Relaxed surfaces of LiTeCs (P4/nmm)

Miller indices refer to the conventional cell with roughly a = 5.0 Å, c = 8.2 Å. A slab's termination, or an adsorbate's site, needn't be the most stable one. Unless it was free, the lattice is the bulk crystal's, which may come from another functional.

A (111) slab (10 Cs, 10 Li and 10 Te atoms), relaxed in r2SCAN+rVV10:
30
Lattice="7.0889 0 0 3.5444 8.969 0 0 0 31.5203" pbc="T T F"
Cs 3.544 1.929 8.332
Te 7.089 0.743 8.524
Cs 7.089 4.379 9.607
Li 4.987 7.721 9.6
Li 9.19 7.721 9.6
Te 3.544 5.483 10.323
Te 7.089 8.172 11.355
Cs 7.089 0.644 12.236
Li 5.301 6.149 12.497
Li 8.877 6.149 12.497
Cs 3.544 2.842 12.961
Te 7.089 4.192 13.567
Te 3.544 6.799 14.729
Cs 7.089 8.032 15.195
Li 5.303 4.767 15.76
Li 8.875 4.767 15.76
Cs 7.089 1.501 16.326
Te 3.544 2.735 16.792
Te 7.089 5.342 17.954
Cs 3.544 6.692 18.559
Li 1.788 3.384 19.023
Li 5.301 3.384 19.023
Cs 7.089 8.89 19.285
Te 7.089 1.361 20.165
Te 3.544 4.05 21.197
Li 2.101 1.813 21.92
Li 4.987 1.813 21.92
Cs 7.089 5.155 21.914
Te 7.089 8.79 22.996
Cs 3.544 7.605 23.188

A (001) slab (4 Cs, 4 Li and 4 Te atoms), relaxed in r2SCAN+rVV10:
12
Lattice="5.0126 0 0 0 5.0126 0 0 0 30.2805" pbc="T T F"
Cs 3.759 3.759 8.227
Te 1.253 1.253 9.578
Li 3.759 1.253 11.025
Li 1.253 3.759 11.025
Te 3.759 3.759 12.462
Cs 1.253 1.253 13.851
Cs 3.759 3.759 16.429
Te 1.253 1.253 17.818
Li 3.759 1.253 19.256
Li 1.253 3.759 19.256
Te 3.759 3.759 20.702
Cs 1.253 1.253 22.054

A (100) slab (6 Cs, 6 Li and 6 Te atoms), relaxed in r2SCAN+rVV10:
18
Lattice="5.0126 0 0 0 8.239 0 0 0 28.9115" pbc="T T F"
Cs 3.759 5.69 7.941
Te 3.759 1.752 8.338
Li 1.253 0.683 8.552
Te 1.253 6.934 10.571
Li 3.759 0.202 10.673
Cs 1.253 3.091 10.887
Cs 3.759 5.492 13.099
Li 1.253 0.058 13.183
Te 3.759 1.48 13.283
Te 1.253 6.759 15.629
Li 3.759 8.181 15.728
Cs 1.253 2.747 15.812
Cs 3.759 5.148 18.025
Li 1.253 8.037 18.238
Te 3.759 1.305 18.341
Li 3.759 7.556 20.36
Te 1.253 6.487 20.573
Cs 1.253 2.549 20.97

A (101) slab (8 Cs, 8 Li and 8 Te atoms), relaxed in r2SCAN+rVV10:
24
Lattice="5.0126 0 0 0 9.644 0 0 0 32.7077" pbc="T T F"
Cs 3.759 0.554 8.206
Li 3.759 6.266 9.144
Te 1.253 7.66 9.469
Te 3.759 3.773 10.225
Li 1.253 4.992 10.801
Cs 1.253 1.362 11.715
Cs 3.759 7.496 12.476
Li 3.759 3.779 13.104
Te 1.253 5.011 13.846
Te 3.759 1.238 14.546
Li 1.253 2.486 15.278
Cs 1.253 8.398 15.987
Cs 3.759 4.902 16.72
Li 3.759 1.17 17.43
Te 1.253 2.417 18.162
Te 3.759 8.289 18.861
Li 1.253 9.52 19.604
Cs 1.253 5.804 20.232
Cs 3.759 2.293 20.993
Li 3.759 8.308 21.906
Te 1.253 9.526 22.483
Te 3.759 5.64 23.239
Li 1.253 7.033 23.564
Cs 1.253 3.102 24.502

A (211) slab (10 Cs, 10 Li and 10 Te atoms), relaxed in r2SCAN+rVV10:
30
Lattice="9.644 0 0 -4.4333 9.9236 0 0 0 27.5199" pbc="T T F"
Te -3.459 8.751 8.623
Cs -0.16 6.987 8.969
Cs 3.249 1.627 9.155
Li 3.791 7.675 9.246
Li 9.16 0.432 10.179
Te 3.26 5.202 10.489
Te 2.101 9.614 10.61
Cs 6.68 3.449 11.245
Li 1.039 4.15 11.574
Cs 5.8 7.629 12.042
Li 2.023 7.169 12.142
Te 0.575 1.629 12.507
Te -0.527 5.976 12.783
Li 7.69 0.363 13.189
Cs -0.555 9.757 13.256
Li -0.651 3.537 14.33
Cs 3.161 4.067 14.264
Te 3.133 7.848 14.737
Te 6.464 2.271 15.013
Li 0.582 6.654 15.378
Cs 6.449 6.195 15.478
Li 1.566 9.673 15.946
Cs 0.358 0.451 16.275
Te 0.504 4.209 16.91
Te -0.655 8.621 17.031
Li 7.523 3.468 17.341
Li -1.186 6.148 18.273
Cs 3.789 2.273 18.365
Cs 2.766 6.836 18.551
Te 6.064 5.072 18.897

A (112) slab (10 Cs, 10 Li and 10 Te atoms), relaxed in r2SCAN+rVV10:
30
Lattice="7.0889 0 0 0 10.8689 0 0 0 28.1329" pbc="T T F"
Cs 0 3.095 8.159
Te 3.544 8.437 8.518
Cs 0 9.521 8.91
Te 3.544 3.925 9.138
Li 2.115 6.236 9.054
Li 4.974 6.236 9.054
Cs 3.544 0.582 10.802
Te 0 6.156 10.883
Li 1.806 3.868 11.389
Li 5.283 3.868 11.389
Te 0 1.653 11.742
Cs 3.544 7.272 12.066
Cs 0 9.205 13.55
Te 3.544 3.85 13.667
Li 1.783 1.622 14.066
Li 5.305 1.622 14.066
Te 3.544 10.263 14.466
Cs 0 4.908 14.583
Cs 3.544 6.84 16.067
Te 0 1.591 16.391
Li 1.806 10.244 16.744
Li 5.283 10.244 16.744
Cs 3.544 2.662 17.331
Te 0 7.956 17.25
Te 3.544 10.187 18.995
Li 2.115 7.876 19.079
Li 4.974 7.876 19.079
Cs 0 4.592 19.223
Te 3.544 5.676 19.615
Cs 0 0.148 19.974

A (113) slab (10 Cs, 10 Li and 10 Te atoms), relaxed in r2SCAN+rVV10 with the first 8 atoms held:
30
Lattice="7.0889 0 0 3.5444 13.4517 0 0 0 27.3681" pbc="T T F"
Cs 3.544 9.76 12.532
Cs 3.544 5.379 12.665
Te 7.089 10.61 13.63
Te 3.544 1.726 13.738
Li 5.317 12.894 13.684
Li 8.861 12.894 13.684
Cs 7.089 6.958 14.703
Cs 7.089 2.577 14.836
Cs 7.089 1.875 8.208
Te 3.544 2.662 9.284
Te 3.544 7.27 9.504
Li 2.102 4.977 9.556
Li 4.987 4.977 9.556
Cs 7.089 8.217 10.234
Cs 7.089 12.535 10.33
Te 7.089 4.542 11.361
Li 1.777 2.197 11.509
Li 5.312 2.197 11.509
Te 3.544 13.413 11.452
Li 5.322 10.14 15.859
Li 8.856 10.14 15.859
Te 3.544 12.375 15.916
Te 3.544 7.795 16.007
Cs 7.089 13.253 17.038
Cs 3.544 4.12 17.135
Li 5.647 7.36 17.813
Li 8.531 7.36 17.813
Te 7.089 5.067 17.865
Te 7.089 9.675 18.084
Cs 3.544 10.462 19.16

A (312) slab (14 Cs, 14 Li and 14 Te atoms), relaxed in r2SCAN+rVV10:
42
Lattice="10.8689 0 0 1.6219 12.8746 0 0 0 26.7357" pbc="T T F"
Cs 4.167 5.678 8.34
Te 4.762 12.472 8.481
Li 9.902 4.259 8.59
Cs 7.776 10.595 9.033
Te 7.485 4.47 9.504
Cs 2.131 10.102 9.526
Li 1.539 1.098 9.907
Te 1.16 3.833 10.02
Li 7.503 7.064 10.207
Cs 4.618 2.211 10.72
Te 5.197 8.414 10.872
Li 5.029 11.547 11.085
Li 9.787 5.178 11.329
Te 9.755 8.019 11.344
Cs 8.772 1.504 11.369
Te 2.771 12.8 12.419
Cs 2.183 6.498 12.455
Li 7.432 9.174 12.613
Li 1.17 2.818 12.739
Te 7.357 12.077 12.729
Cs 6.357 5.467 13.071
Cs 10.757 10.728 13.665
Li 3.453 0.502 13.997
Te 9.758 4.118 14.007
Li 9.682 7.022 14.123
Te 3.474 3.395 14.317
Cs 4.063 9.697 14.281
Cs 6.72 1.817 15.367
Te 7.359 8.176 15.391
Li 7.328 11.018 15.407
Li 1.216 4.648 15.651
Te 1.048 7.781 15.864
Cs 10.874 1.11 16.016
Li 9.611 9.132 16.528
Te 5.086 12.362 16.716
Li 3.084 2.222 16.829
Cs 4.114 6.093 17.21
Te 9.629 11.726 17.232
Cs 9.338 5.6 17.703
Li 7.213 11.936 18.146
Te 1.483 3.723 18.255
Cs 2.078 10.518 18.395
